Relaxed point defects in Sr2Sc2O5 (Ima2)

Each is one defect in a periodic cell, named by the atoms that it adds and removes. Nearby atoms may have rearranged, and its site needn't be the most stable one. Unless it was free, the lattice is the bulk crystal's, which may come from another functional.

N in place of one O atom (NO49Sc20Sr20, charge +1, atomic moments summing to 1.4 μB), relaxed in r2SCAN:
90
Lattice="-7.8385 2.975 8.6197 7.8385 2.975 8.6197 -7.8385 8.925 -2.8732" pbc="T T T"
Sc -3.928 6.375 -0.263
Sr -6.157 9.037 0.002
O -5.653 5.544 0.174
O -3.92 8.174 0.632
O -8.049 10.365 1.341
N -0.275 1.495 1.444
O -7.648 7.445 1.434
Sc -3.898 2.576 2.621
Sc -3.919 8.521 2.624
Sr -6.17 5.791 2.832
Sr -1.676 5.857 2.82
Sc 0.022 3.097 2.94
Sc -7.849 8.917 2.864
O -2.155 3.408 3.011
O -10.012 8.529 2.986
O -5.677 9.319 2.987
O -2.162 9.297 3.033
O -3.932 6.712 3.498
O 0.231 4.503 4.339
O -7.65 7.412 4.306
O -0.181 7.41 4.308
O -8.038 10.452 4.266
Sc -3.93 6.349 5.486
Sc -11.791 11.52 5.51
Sr -6.159 3.121 5.649
Sr -1.687 3.133 5.72
Sr -9.513 8.807 5.69
Sr -1.671 9.015 5.706
Sr -6.171 9.082 5.684
Sr 1.681 2.83 5.756
Sc -7.849 5.96 5.764
Sc 0.005 5.957 5.774
O -5.676 5.552 5.917
O -2.172 5.571 5.881
O 2.185 6.321 5.913
O -5.658 11.529 5.856
O -2.149 11.471 5.932
O -3.936 2.236 6.392
O 3.943 3.721 6.382
O -3.933 8.158 6.364
O -11.774 9.704 6.365
O 0.184 4.44 7.184
O -0.188 7.444 7.195
O -7.638 7.478 7.174
O 0.222 10.341 7.174
O -8.014 10.394 7.161
O -8.053 4.477 7.299
Sc 3.95 3.379 8.375
Sc -3.919 8.501 8.356
Sr -6.149 5.846 8.529
Sr -9.562 6.204 8.529
Sc -0.006 2.979 8.622
Sr -1.665 5.802 8.583
Sr 1.678 6.072 8.588
Sc -7.813 8.947 8.616
Sc 0.027 8.894 8.637
Sr -1.718 11.64 8.618
Sr -6.161 11.771 8.565
Sr -9.506 12.033 8.569
O -10.001 8.592 8.74
O -2.185 3.354 8.758
O -5.651 9.325 8.769
O -2.161 9.259 8.775
O -5.71 3.396 8.851
O 3.939 5.191 9.25
O -3.916 6.696 9.237
O -3.91 12.67 9.252
O -8.026 10.442 10.042
O -7.641 13.354 10.049
O 0.19 4.482 10.054
O -7.637 7.44 10.053
O -0.189 7.406 10.077
Sc -3.931 6.34 11.224
Sc -3.921 12.327 11.247
Sr -6.145 9.094 11.441
Sc -0.01 5.938 11.504
Sr -1.671 9.052 11.457
Sc -7.829 11.884 11.483
O -2.183 5.547 11.642
O -5.711 5.553 11.569
O -5.657 11.511 11.644
O 2.182 6.327 11.655
O -3.924 8.14 12.121
O -7.609 13.396 12.894
O -0.203 7.435 12.976
Sc -3.912 8.502 14.112
Sr -1.675 5.78 14.308
Sr -6.149 11.711 14.31
Sc -7.809 14.753 14.332
O -2.177 9.334 14.523

N in place of one O atom (NO49Sc20Sr20, charge +3), loosely relaxed in r2SCAN:
90
Lattice="-7.8385 2.975 8.6197 7.8385 2.975 8.6197 -7.8385 8.925 -2.8732" pbc="T T T"
Sc -3.873 6.347 -0.237
Sr -6.08 8.883 0.025
O -5.655 5.623 0.172
O -3.838 8.151 0.629
O -7.726 7.499 1.397
Sc -3.898 2.443 2.624
Sc -3.919 8.537 2.599
N -1.512 2.187 2.659
Sr -6.136 5.761 2.82
Sr -1.631 5.909 2.837
O -5.747 9.309 2.789
Sc 0.364 3.19 2.918
Sc -7.873 8.818 2.917
O -10.015 8.481 3.044
O -2.16 9.304 3.051
O -2.155 3.403 3.164
O -3.913 6.723 3.457
O -0.757 1.617 3.815
O -8.009 10.481 4.156
O 0.373 4.54 4.299
O -7.615 7.405 4.276
O -0.159 7.431 4.299
Sc -3.906 6.351 5.436
Sc -11.806 11.549 5.549
Sr -6.124 3.092 5.59
Sc -7.848 5.937 5.747
Sr -9.528 8.805 5.68
Sr -1.671 9.011 5.696
Sr -6.161 9.072 5.699
Sr -1.705 3.199 5.843
O -2.119 5.614 5.789
Sc 0.06 5.986 5.762
O -5.64 11.516 5.761
Sr 1.76 2.847 5.861
O -5.649 5.527 5.858
O 2.23 6.357 5.933
O -2.098 11.54 5.96
O -3.938 2.245 6.439
O 3.993 3.737 6.394
O -3.937 8.135 6.356
O -11.748 9.736 6.406
O -7.621 7.492 7.118
O -8 10.378 7.128
O 0.192 4.464 7.168
O -0.144 7.482 7.164
O 0.175 10.441 7.212
O -8.02 4.529 7.364
Sc 3.981 3.394 8.374
Sr -6.063 5.841 8.359
Sc -3.93 8.437 8.356
Sr -9.541 6.162 8.509
Sr -9.478 12.031 8.545
Sc 0.018 2.984 8.601
Sr -1.633 5.837 8.586
Sr 1.71 6.101 8.575
Sc -7.8 8.924 8.59
Sc 0.03 8.895 8.627
Sr -1.859 11.485 8.567
Sr -6.183 11.745 8.566
O -2.167 3.367 8.68
O -5.646 9.309 8.748
O -9.954 8.538 8.783
O -2.16 9.127 8.783
O -5.748 3.428 8.941
O -3.917 6.639 9.25
O 3.935 5.198 9.25
O -3.989 12.586 9.298
O 0.208 4.468 10.028
O -7.542 7.311 9.951
O -7.643 13.339 10.035
O -0.125 7.41 10.07
O -7.991 10.414 10.051
Sc -3.909 6.286 11.23
Sc -3.905 12.331 11.296
Sr -1.688 8.981 11.441
Sr -6.066 9.19 11.409
Sc 0.024 5.919 11.483
Sc -7.824 11.895 11.483
O -2.14 5.557 11.6
O 2.223 6.274 11.635
O -5.634 5.379 11.691
O -5.655 11.557 11.698
O -3.933 8.09 12.115
O -7.597 13.438 12.9
O -0.173 7.421 12.961
Sc -3.893 8.506 14.1
Sr -1.659 5.785 14.271
Sr -6.123 11.737 14.329
Sc -7.793 14.756 14.292
O -2.142 9.317 14.502

N in place of one O atom (NO49Sc20Sr20, atomic moments summing to 0.7 μB), loosely relaxed in r2SCAN:
90
Lattice="-7.8385 2.975 8.6197 7.8385 2.975 8.6197 -7.8385 8.925 -2.8732" pbc="T T T"
Sc -3.912 6.368 -0.267
Sr -6.178 9.056 -0.029
O -5.661 5.57 0.128
O -3.911 8.169 0.624
O -0.221 1.52 1.43
O -7.636 7.451 1.441
O -8.031 10.387 1.434
Sc -3.912 2.564 2.616
Sc -3.913 8.508 2.617
Sr -6.167 5.806 2.836
Sr -1.663 5.809 2.831
Sc 0.002 2.974 2.877
Sc -7.833 8.921 2.879
O -2.169 3.374 3.022
O -10.003 8.523 3
O -5.656 9.312 3.031
O -2.166 9.311 3.016
O -3.915 6.701 3.502
O 0.207 4.486 4.306
O -7.641 7.413 4.31
O -0.19 7.412 4.31
O -8.028 10.433 4.307
Sc -3.919 6.349 5.493
Sc -11.657 11.463 5.46
Sr 1.677 2.822 5.695
Sr -6.164 3.115 5.743
Sr -1.643 3.123 5.689
Sc -7.847 5.943 5.75
Sr -9.485 8.768 5.696
Sr -6.16 9.06 5.699
Sr -1.664 9.057 5.703
Sc 0.014 5.948 5.755
Sc -7.806 11.901 5.752
O -5.674 5.561 5.909
O -2.166 5.556 5.89
O 2.182 6.346 5.89
O -5.659 11.498 5.898
O -2.213 11.478 5.923
O -3.881 2.213 6.335
O 3.925 3.729 6.362
O -3.915 8.157 6.37
O -11.735 9.664 6.352
O -8.086 4.447 7.181
O 0.219 4.439 7.179
O -7.639 7.457 7.186
O -0.192 7.456 7.183
O -8.024 10.387 7.181
O 0.18 10.385 7.181
Sc 3.913 3.387 8.359
Sc -3.918 8.503 8.363
Sc 7.767 2.983 8.632
Sr -6.201 5.827 8.561
Sr -1.648 5.813 8.579
Sr -9.517 6.11 8.579
Sr 1.675 6.102 8.574
Sc -7.833 8.93 8.629
Sc 0.004 8.923 8.629
Sr -1.669 11.737 8.589
Sr -6.163 11.751 8.578
Sr -9.494 12.046 8.58
N -5.668 3.332 8.753
O -2.124 3.375 8.759
O -10.007 8.542 8.765
O -5.657 9.314 8.773
O -2.171 9.294 8.781
O 3.918 5.198 9.24
O -3.926 6.684 9.224
O -3.915 12.648 9.23
O 0.215 4.485 10.059
O -7.636 7.418 10.055
O -0.178 7.411 10.056
O -8.026 10.439 10.057
O -7.637 13.362 10.057
Sc -3.923 6.349 11.22
Sc -3.911 12.301 11.221
Sr -6.167 9.072 11.446
Sr -1.666 9.059 11.446
Sc 0.025 5.948 11.506
Sc -7.832 11.901 11.505
O -5.666 5.547 11.637
O -2.168 5.559 11.625
O 2.186 6.348 11.637
O -5.66 11.514 11.648
O -3.921 8.157 12.104
O -0.193 7.459 12.927
O -7.641 13.414 12.939
Sc -3.917 8.511 14.098
Sr -1.667 5.799 14.299
Sr -6.171 11.755 14.326
O -2.176 9.323 14.496

N in place of one O atom (NO49Sc20Sr20, charge +2, atomic moments summing to 0.7 μB), loosely relaxed in r2SCAN:
90
Lattice="-7.8385 2.975 8.6197 7.8385 2.975 8.6197 -7.8385 8.925 -2.8732" pbc="T T T"
Sc -3.914 6.384 -0.238
O -5.69 5.59 0.059
Sr -6.193 9.042 0.084
O -3.904 8.183 0.672
O -0.365 1.52 1.428
O -7.674 7.451 1.408
O -8.03 10.375 1.423
Sc -3.919 2.529 2.591
Sc -3.867 8.559 2.661
Sr -6.171 5.837 2.789
Sr -1.715 5.765 2.842
Sc -0.034 2.978 2.878
O -10.036 8.507 2.943
Sc -7.868 8.911 2.888
O -2.199 3.361 3.033
O -5.66 9.295 2.967
O -2.103 9.384 3.17
O -3.921 6.746 3.517
O 0.186 4.509 4.277
O -7.66 7.4 4.305
O -8.038 10.413 4.297
O -0.182 7.514 4.368
O -13.882 11.244 5.089
Sc -11.688 11.378 5.375
Sr -6.065 3.189 5.525
Sc -3.943 6.36 5.5
Sr 1.635 2.815 5.686
Sr -1.642 3.139 5.675
Sc -7.847 5.919 5.739
Sr -9.492 8.73 5.694
Sr -6.19 9.047 5.678
O -2.183 11.424 5.702
Sc -7.835 11.878 5.731
Sc -0.008 5.942 5.76
Sr 1.718 8.7 5.811
Sr -1.762 8.962 5.796
O -5.686 5.564 5.922
O -2.174 5.59 5.863
O 2.159 6.315 5.901
O -5.681 11.481 5.896
O -3.825 2.236 6.244
O 3.854 3.715 6.335
O -3.985 8.149 6.411
O -11.693 9.66 6.38
O -8.025 4.308 7.12
O 0.09 10.337 7.07
O 0.191 4.433 7.184
O -7.679 7.429 7.194
O -0.21 7.418 7.203
O -8.048 10.359 7.169
Sc 3.89 3.352 8.316
Sc -3.968 8.505 8.395
Sr -9.574 6.122 8.537
Sr -6.182 11.733 8.531
Sr -9.554 12.039 8.463
Sr -1.694 5.787 8.556
Sr -6.224 5.886 8.581
Sr 1.656 6.083 8.59
Sc -7.872 8.906 8.618
Sc -0.037 8.903 8.607
Sc 7.64 3.066 8.719
O -2.17 3.324 8.723
O -2.199 9.281 8.747
Sr -1.714 11.719 8.687
N -5.726 3.317 8.85
O -10.033 8.521 8.795
O -5.714 9.306 8.823
O 3.914 5.147 9.22
O -3.955 6.679 9.227
O -3.966 12.621 9.227
O -0.196 7.395 10.042
O -8.11 10.449 10.043
O 0.172 4.438 10.102
O -7.667 7.41 10.053
Sc -3.955 6.334 11.21
Sc -3.958 12.301 11.22
Sr -1.691 9.04 11.435
Sc -7.901 11.796 11.416
Sc -0.017 5.949 11.49
Sr -6.176 9.066 11.455
O -5.713 5.524 11.555
O -2.192 5.549 11.618
O 2.174 6.337 11.59
O -5.753 11.598 11.701
O -3.95 8.14 12.099
O -0.188 7.486 12.88
O 0.171 4.539 13.118
Sc -3.945 8.498 14.093
Sr -1.757 5.882 14.202
O -2.174 9.255 14.51

N in place of one O atom (NO119Sc48Sr48, charge -1), relaxed in r2SCAN:
216
Lattice="-15.677 0 0 0 -11.9001 11.493 -7.8385 2.975 14.3662" pbc="T T T"
Sc -7.839 0 0.01
Sc -11.746 -2.582 2.61
Sr -6.165 -0.152 2.829
Sr -1.665 -0.155 2.796
Sr -13.975 0.145 2.771
Sr -9.507 0.146 2.814
Sc -7.834 -2.979 2.884
Sc -0.009 -2.976 2.884
O -5.661 -2.59 3.036
O -2.184 -2.599 3.062
O -11.741 -0.776 3.507
O -15.475 -1.473 4.316
O -8.031 -1.466 4.311
Sc -3.918 -5.544 5.487
Sc -11.754 -0.414 5.491
Sc -3.911 0.407 5.49
Sr -14.008 -3.124 5.693
Sr -9.5 -3.121 5.699
Sr -6.167 -2.826 5.702
Sr -1.663 -2.827 5.703
Sc -15.667 -0.002 5.741
Sc -15.675 -5.954 5.755
Sc -7.834 -5.952 5.756
Sc -7.834 0 5.755
O -13.497 -5.562 5.896
O -10.006 -5.558 5.895
O -17.847 -0.394 5.912
O -5.659 -0.392 5.896
O -13.493 0.39 5.915
O -10.008 0.387 5.902
O -3.918 -3.736 6.369
O -11.754 -2.23 6.364
O -15.869 -4.443 7.183
O -7.635 -4.442 7.183
O -15.469 -1.514 7.183
O -8.031 -1.514 7.182
Sc -11.752 -8.516 8.355
Sc -3.915 -3.384 8.36
Sc -11.754 -2.576 8.355
Sc -7.833 -8.927 8.63
Sc -0.006 -8.931 8.629
Sr -6.168 -6.097 8.576
Sr -1.662 -6.097 8.578
Sr -14.011 -5.817 8.575
Sr -9.497 -5.806 8.578
Sc -15.664 -2.98 8.626
Sc -7.833 -2.976 8.629
Sr -17.333 -0.155 8.567
Sr -6.172 -0.145 8.579
Sr -14.007 0.149 8.569
Sr -9.503 0.15 8.583
O -2.183 -8.519 8.746
O -5.663 -8.527 8.76
O -13.495 -3.38 8.77
O -10.007 -3.372 8.765
O -17.842 -2.594 8.765
O -5.66 -2.584 8.768
O -11.751 -6.707 9.237
O -3.918 -5.192 9.241
O -11.76 -0.766 9.227
O -19.587 0.733 9.219
O -15.487 -7.409 10.049
O -8.032 -7.414 10.058
O -15.867 -4.486 10.058
O -7.633 -4.487 10.056
O -15.465 -1.47 10.054
O -8.036 -1.472 10.052
O -15.871 1.46 10.054
O -7.636 1.459 10.053
Sc -3.931 -11.475 11.236
Sc -11.75 -6.353 11.232
Sc -3.917 -5.537 11.235
Sc -11.761 -0.421 11.222
Sc -19.584 0.396 11.219
Sr -13.975 -9.104 11.442
Sr -14.006 -3.129 11.449
Sc -15.588 -11.889 11.502
Sr -9.51 -9.088 11.456
Sr -6.171 -8.775 11.453
Sr -1.656 -8.788 11.451
Sc -15.668 -5.96 11.502
Sc -7.834 -5.949 11.505
Sr -9.5 -3.119 11.451
Sr -17.333 -2.839 11.45
Sr -6.173 -2.819 11.457
Sc -15.672 -0.006 11.498
Sc -7.844 0.001 11.502
N -13.496 -11.562 11.612
O -9.957 -11.511 11.65
O -17.848 -6.332 11.642
O -5.661 -6.338 11.644
O -13.497 -5.557 11.64
O -10.004 -5.551 11.635
O -17.834 -0.41 11.629
O -5.668 -0.381 11.639
O -13.5 0.387 11.634
O -10.021 0.378 11.602
O -3.923 -9.659 12.119
O -11.742 -8.144 12.126
O -3.918 -3.727 12.115
O -11.756 -2.227 12.112
O -19.556 2.199 12.059
O -15.924 -10.376 12.94
O -7.614 -10.385 12.936
O -15.483 -7.453 12.939
O -8.03 -7.46 12.933
O -15.864 -4.441 12.93
O -7.635 -4.439 12.932
O -15.462 -1.518 12.929
O -8.043 -1.517 12.925
O -15.856 1.505 12.926
O -7.714 1.494 12.919
Sc -3.916 -9.33 14.113
Sc -11.755 -8.524 14.111
Sc -19.596 -3.37 14.109
Sc -11.752 -2.57 14.108
Sc -19.572 2.533 14.098
Sr -17.34 -6.093 14.322
Sr -6.169 -6.095 14.327
Sr -14.006 -5.817 14.325
Sr -9.499 -5.807 14.326
Sr -17.326 -0.154 14.318
Sr -21.842 -0.091 14.329
Sr -14 0.154 14.323
Sr -9.507 0.178 14.323
Sc -15.681 -8.933 14.374
Sc -7.828 -8.927 14.379
Sc -15.665 -2.981 14.374
Sc -7.835 -2.964 14.376
O -13.507 -9.301 14.539
O -10.004 -9.316 14.518
O -17.861 -8.515 14.538
O -5.658 -8.526 14.529
O -13.494 -3.378 14.521
O -10.012 -3.377 14.516
O -17.837 -2.595 14.512
O -5.665 -2.569 14.512
O -13.506 2.581 14.522
O -10.077 2.568 14.544
O -3.917 -11.142 14.991
O -11.75 -6.714 14.995
O -19.596 -5.181 14.988
O -11.757 -0.767 14.995
O -19.551 0.683 14.989
O -15.883 -10.431 15.811
O -7.632 -10.436 15.807
O -15.483 -7.411 15.808
O -8.031 -7.415 15.807
O -15.869 -4.488 15.805
O -7.635 -4.488 15.804
O -15.468 -1.47 15.805
O -8.047 -1.474 15.811
O -23.384 1.444 15.812
O -15.859 1.455 15.807
Sc -11.753 -6.363 16.985
Sc -19.594 -5.536 16.981
Sc -11.757 -0.416 16.987
Sr -14.009 -9.077 17.188
Sr -9.496 -9.075 17.206
Sr -17.343 -8.777 17.196
Sr -6.165 -8.778 17.207
Sc -15.675 -5.954 17.248
Sr -14.007 -3.128 17.195
Sr -9.503 -3.125 17.198
Sr -21.851 -2.822 17.192
Sr -17.335 -2.833 17.196
Sc -7.832 -5.952 17.253
O -17.85 -6.333 17.396
O -5.658 -6.339 17.391
O -13.499 -5.563 17.392
O -10.007 -5.563 17.39
O -21.344 -0.388 17.388
O -17.839 -0.406 17.409
O -3.914 -9.684 17.865
O -11.754 -8.174 17.858
O -19.594 -3.725 17.858
O -11.761 -2.231 17.86
O -15.867 -10.391 18.676
O -7.637 -10.391 18.677
O -15.476 -7.461 18.678
O -8.029 -7.462 18.678
O -15.871 -4.44 18.677
O -7.635 -4.442 18.677
O -15.466 -1.516 18.679
O -8.035 -1.519 18.68
Sc -19.589 -9.344 19.86
Sc -11.754 -8.518 19.853
Sc -19.591 -3.382 19.851
Sc -15.674 -8.93 20.12
Sc -7.826 -8.926 20.136
Sr -21.847 -6.103 20.086
Sr -17.337 -6.102 20.072
Sr -14.009 -5.805 20.069
Sr -9.501 -5.806 20.074
O -5.657 -8.537 20.246
O -13.499 -9.316 20.266
O -10.009 -9.316 20.252
O -17.842 -8.537 20.255
O -13.5 -3.371 20.267
O -10.012 -3.367 20.257
O -11.758 -6.703 20.722
O -19.586 -5.192 20.727
O -15.472 -7.415 21.548
O -8.042 -7.413 21.544
O -23.325 -4.484 21.545
O -15.873 -4.486 21.55
Sc -11.758 -6.358 22.718
Sr -14.005 -9.078 22.943
Sr -17.334 -8.78 22.949
Sr -9.496 -9.076 22.965
Sr -21.823 -8.78 23.017
O -21.352 -6.316 23.092
O -17.843 -6.339 23.129
O -11.76 -8.164 23.596
O -15.46 -7.458 24.422
O -8.075 -7.448 24.413
